Relaxed structures: Fm-3m NbN(100) on R-3m NaScO2(10-14)

9 cells of NbN(100) on 4 of NaScO2(10-14), with [01-1] along [4-40-1]; the film is strained by −2.0% and −4.5% in the plane and +1.4% along its normal. The learned potential PET-MAD placed the film on the substrate, for up to three pairs of terminations. DFT then relaxed up to 6 Å on each side of the interface, with the rest of the substrate held and the rest of the film rigid, and the same atoms of each slab alone.

The interface (54 N, 32 Na, 54 Nb, 64 O and 32 Sc atoms), relaxed in r2SCAN+rVV10:
236
Lattice="6.31 6.4756 0 -6.31 6.4756 0 0 0 43.2" pbc="T T F"
Na -1.577 2.211 6.516
Na 1.578 2.211 6.516
Na -1.577 8.687 6.516
Na 1.578 8.687 6.516
O -3.157 4.053 6.553
O -0.002 4.053 6.553
O 3.153 4.053 6.553
O -0.002 10.529 6.553
Sc -4.734 5.35 6.747
Sc -1.579 5.35 6.747
Sc 1.576 5.35 6.747
Sc 4.731 5.35 6.747
O 0.001 0.351 6.774
O -3.154 6.827 6.774
O 0.001 6.827 6.774
O 3.156 6.827 6.774
O -4.733 5.541 8.772
O -1.578 5.541 8.772
O 1.577 5.541 8.772
O 4.732 5.541 8.772
Sc -0.001 0.523 8.866
Na -3.156 3.714 8.903
Na -0.001 3.714 8.903
Na 3.154 3.714 8.903
Sc -3.156 6.999 8.866
Sc -0.001 6.999 8.866
Sc 3.154 6.999 8.866
Na -0.001 10.19 8.903
O -1.577 1.916 9.024
O 1.578 1.916 9.024
O -1.577 8.392 9.024
O 1.578 8.392 9.024
O 0 0.598 11.008
O -3.155 7.073 11.008
O 0 7.073 11.008
O 3.155 7.073 11.008
Sc -1.577 2.028 11.137
Sc 1.577 2.028 11.137
Na -4.732 5.265 11.137
Na -1.577 5.265 11.137
Na 1.577 5.265 11.137
Na 4.732 5.265 11.137
Sc -1.577 8.503 11.137
Sc 1.577 8.503 11.137
O -3.155 3.458 11.265
O 0 3.458 11.265
O 3.155 3.458 11.265
O 0 9.933 11.265
O -1.577 2.135 13.267
O 1.577 2.135 13.267
O -1.578 8.61 13.267
O 1.578 8.61 13.267
Na 0 0.327 13.396
Sc -3.155 3.565 13.396
Sc 0 3.565 13.396
Sc 3.155 3.565 13.396
Na -3.155 6.803 13.396
Na 0 6.803 13.396
Na 3.155 6.803 13.396
Sc 0 10.04 13.396
O -4.732 4.995 13.524
O -1.577 4.995 13.524
O 1.577 4.995 13.524
O 4.732 4.995 13.524
O -3.155 3.672 15.526
O 0 3.672 15.526
O 3.155 3.672 15.526
O 0 10.147 15.526
Na -1.578 1.864 15.655
Na 1.577 1.864 15.655
Sc -4.732 5.102 15.655
Sc -1.577 5.102 15.655
Sc 1.577 5.102 15.655
Sc 4.732 5.102 15.655
Na -1.578 8.34 15.655
Na 1.578 8.34 15.655
O 0 0.056 15.783
O -3.155 6.532 15.783
O 0 6.532 15.783
O 3.155 6.532 15.783
O -4.732 5.209 17.785
O -1.578 5.209 17.785
O 1.578 5.209 17.785
O 4.732 5.209 17.785
Sc -0.006 0.161 17.912
Na -3.155 3.393 17.923
Na 0.001 3.389 17.917
Na 3.155 3.386 17.916
Sc -3.155 6.629 17.911
Sc 0.006 6.637 17.912
Sc 3.155 6.644 17.908
Na -0.002 9.864 17.916
O 1.578 8.06 18.048
O 4.732 8.06 18.049
O -4.732 8.047 18.053
O -1.579 8.047 18.052
O -0.004 0.251 20.038
O 0.004 6.728 20.037
O 3.155 6.75 20.02
Na -4.759 4.922 20.143
O -3.155 6.7 20.055
Sc -1.581 1.656 20.202
Sc 1.577 1.661 20.184
Na -1.549 4.922 20.151
Na 1.606 4.922 20.162
Na 4.702 4.922 20.161
Sc -1.578 8.136 20.183
Sc 1.58 8.132 20.202
O -0.012 3.111 20.311
O -3.155 9.531 20.293
O 0.012 9.591 20.311
O 3.154 9.649 20.373
O -1.611 1.794 22.254
O 1.547 1.768 22.281
O -1.545 8.245 22.279
O 1.607 8.271 22.251
Sc 0.035 3.239 22.364
O 1.611 4.553 22.433
Na -3.157 6.405 22.415
Sc -3.156 9.69 22.399
Sc -0.038 9.714 22.362
Sc 3.157 9.703 22.419
O -1.615 11.03 22.433
Na -0.022 6.424 22.515
Na 3.155 6.412 22.531
Na 0.021 12.899 22.511
O -1.498 4.542 22.811
O 1.495 11.013 22.844
N -3.126 8.914 24.922
N -5.245 6.686 25.001
N -1.004 6.681 25.007
N -3.128 4.503 25.114
N -1.006 2.384 25.166
N 3.184 6.65 25.177
N 1.067 8.856 25.164
N -0.995 10.982 25.247
N 1.058 4.506 25.27
Nb -1.093 4.564 25.302
Nb 1.145 11.043 25.275
Nb 1.107 2.304 25.443
Nb -3.125 6.737 25.402
Nb -1.047 8.777 25.441
Nb 3.192 4.527 25.523
Nb 1.076 6.687 25.548
Nb 5.293 6.687 25.544
Nb 3.184 8.76 25.568
Nb -3.123 4.49 27.381
Nb -5.239 6.637 27.368
Nb -1.01 6.641 27.374
Nb -3.127 8.865 27.374
Nb -1.006 2.403 27.457
Nb 1.082 4.521 27.465
N -3.125 6.677 27.513
Nb 3.183 6.664 27.526
Nb 1.067 8.878 27.453
Nb -1.024 10.996 27.458
N 1.079 2.349 27.613
N -1.014 4.517 27.594
N -1.02 8.826 27.608
N 1.076 10.991 27.573
N 3.183 4.534 27.734
N 1.093 6.694 27.734
N 5.276 6.696 27.727
N 3.186 8.811 27.741
N -5.197 6.662 29.516
N -1.055 6.667 29.523
N -3.124 8.796 29.496
N -3.127 4.551 29.581
N -0.997 2.408 29.779
N 1.055 8.887 29.763
N -1.006 10.981 29.84
N 1.066 4.506 29.862
N 3.185 6.656 29.942
Nb 1.138 2.276 30.116
Nb 3.186 4.361 30.136
Nb -1.058 4.595 30.142
Nb -3.127 6.699 30.112
Nb 0.998 6.724 30.141
Nb 5.373 6.715 30.141
Nb -1.076 8.757 30.117
Nb 3.181 8.931 30.14
Nb 1.114 11.069 30.142
Nb -1.021 2.341 32.261
N 1.082 2.341 32.262
Nb -3.124 4.5 32.261
N -1.022 4.499 32.262
Nb 1.082 4.5 32.261
N 3.185 4.499 32.262
Nb -5.228 6.658 32.261
N -3.125 6.658 32.262
Nb -1.021 6.658 32.261
N 1.082 6.658 32.262
Nb 3.186 6.658 32.261
N 5.288 6.658 32.262
Nb -3.124 8.817 32.261
N -1.022 8.816 32.262
Nb 1.082 8.817 32.261
N 3.185 8.816 32.262
Nb -1.021 10.975 32.261
N 1.082 10.975 32.262
N -1.019 2.34 34.445
N -3.122 4.498 34.445
N 1.084 4.498 34.445
N -5.226 6.657 34.445
N -1.019 6.657 34.445
N 3.188 6.657 34.445
N -3.122 8.816 34.445
N 1.084 8.816 34.445
N -1.019 10.974 34.445
Nb 1.085 2.342 34.682
Nb -1.018 4.5 34.682
Nb 3.189 4.5 34.682
Nb -3.121 6.659 34.682
Nb 1.085 6.659 34.682
Nb 5.292 6.659 34.682
Nb -1.018 8.817 34.682
Nb 3.188 8.817 34.682
Nb 1.085 10.976 34.682
Nb -1.01 2.337 36.615
Nb -3.114 4.496 36.615
Nb 1.093 4.496 36.615
Nb -5.217 6.655 36.615
Nb -1.01 6.655 36.615
Nb 3.196 6.655 36.615
Nb -3.114 8.813 36.615
Nb 1.093 8.813 36.615
Nb -1.01 10.972 36.615
N 1.093 2.339 36.927
N -1.01 4.498 36.927
N 3.196 4.498 36.927
N -3.114 6.656 36.927
N 1.093 6.656 36.927
N 5.3 6.656 36.927
N -1.01 8.815 36.927
N 3.196 8.815 36.927
N 1.093 10.973 36.927

The strained slab of Fm-3m NbN(100) alone (54 N and 54 Nb atoms), relaxed in r2SCAN+rVV10:
108
Lattice="6.31 6.4756 0 -6.31 6.4756 0 0 0 25.6" pbc="T T F"
N -1.035 2.313 6.802
N -3.137 4.472 6.806
N 1.07 4.471 6.798
N -5.24 6.63 6.797
N -1.035 6.63 6.802
N 3.173 6.63 6.804
N -3.137 8.789 6.803
N 1.07 8.788 6.799
N -1.035 10.947 6.801
Nb 1.069 2.316 7.173
Nb -1.033 4.469 7.173
Nb 3.172 4.471 7.173
Nb -3.138 6.63 7.174
Nb 1.069 6.633 7.174
Nb 5.277 6.627 7.173
Nb -1.033 8.786 7.173
Nb 3.172 8.787 7.174
Nb 1.069 10.95 7.173
Nb -1.036 2.312 9.131
Nb -3.136 4.471 9.133
Nb 1.071 4.473 9.129
Nb -5.24 6.631 9.128
Nb -1.036 6.629 9.131
Nb 3.174 6.63 9.133
Nb -3.136 8.788 9.132
Nb 1.07 8.79 9.129
Nb -1.036 10.946 9.131
N 3.173 4.471 9.349
N -3.137 6.629 9.35
N 5.277 6.627 9.349
N -1.033 8.786 9.35
N 1.069 2.317 9.35
N -1.034 4.468 9.351
N 1.07 6.634 9.351
N 3.172 8.788 9.351
N 1.07 10.951 9.351
N -1.039 2.313 11.393
N -3.133 4.471 11.4
N 1.072 4.469 11.384
N -5.238 6.628 11.383
N -1.039 6.63 11.394
N 3.177 6.628 11.397
N -3.133 8.788 11.396
N 1.072 8.787 11.385
N -1.039 10.947 11.392
Nb 1.068 2.309 11.804
Nb -1.026 4.473 11.807
Nb 3.168 4.469 11.808
Nb -3.142 6.63 11.808
Nb 1.068 6.626 11.804
Nb 5.284 6.632 11.806
Nb -1.027 8.79 11.807
Nb 3.169 8.786 11.808
Nb 1.068 10.944 11.804
Nb -1.031 2.311 13.919
N 1.071 2.31 13.92
Nb -3.135 4.469 13.919
N -1.032 4.469 13.92
Nb 1.072 4.469 13.919
N 3.175 4.469 13.92
Nb -5.238 6.628 13.919
N -3.135 6.627 13.92
Nb -1.031 6.628 13.919
N 1.071 6.627 13.92
Nb 3.175 6.628 13.919
N 5.278 6.627 13.92
Nb -3.135 8.786 13.919
N -1.032 8.786 13.92
Nb 1.072 8.786 13.919
N 3.175 8.786 13.92
Nb -1.031 10.945 13.919
N 1.071 10.944 13.92
N -1.029 2.31 16.103
N -3.133 4.468 16.103
N 1.074 4.468 16.103
N -5.236 6.627 16.103
N -1.029 6.627 16.103
N 3.177 6.627 16.103
N -3.133 8.785 16.103
N 1.074 8.785 16.103
N -1.029 10.944 16.103
Nb 1.075 2.311 16.34
Nb -1.028 4.47 16.34
Nb 3.178 4.47 16.34
Nb -3.132 6.628 16.34
Nb 1.075 6.628 16.34
Nb 5.282 6.628 16.34
Nb -1.028 8.787 16.34
Nb 3.178 8.787 16.34
Nb 1.075 10.945 16.34
Nb -1.021 2.307 18.273
Nb -3.124 4.466 18.273
Nb 1.083 4.466 18.273
Nb -5.227 6.624 18.273
Nb -1.02 6.624 18.273
Nb 3.186 6.624 18.273
Nb -3.124 8.783 18.273
Nb 1.083 8.783 18.273
Nb -1.021 10.941 18.273
N 1.083 2.309 18.585
N -1.021 4.467 18.585
N 3.186 4.467 18.585
N -3.124 6.626 18.585
N 1.083 6.626 18.585
N 5.29 6.626 18.585
N -1.02 8.784 18.585
N 3.186 8.784 18.585
N 1.083 10.943 18.585
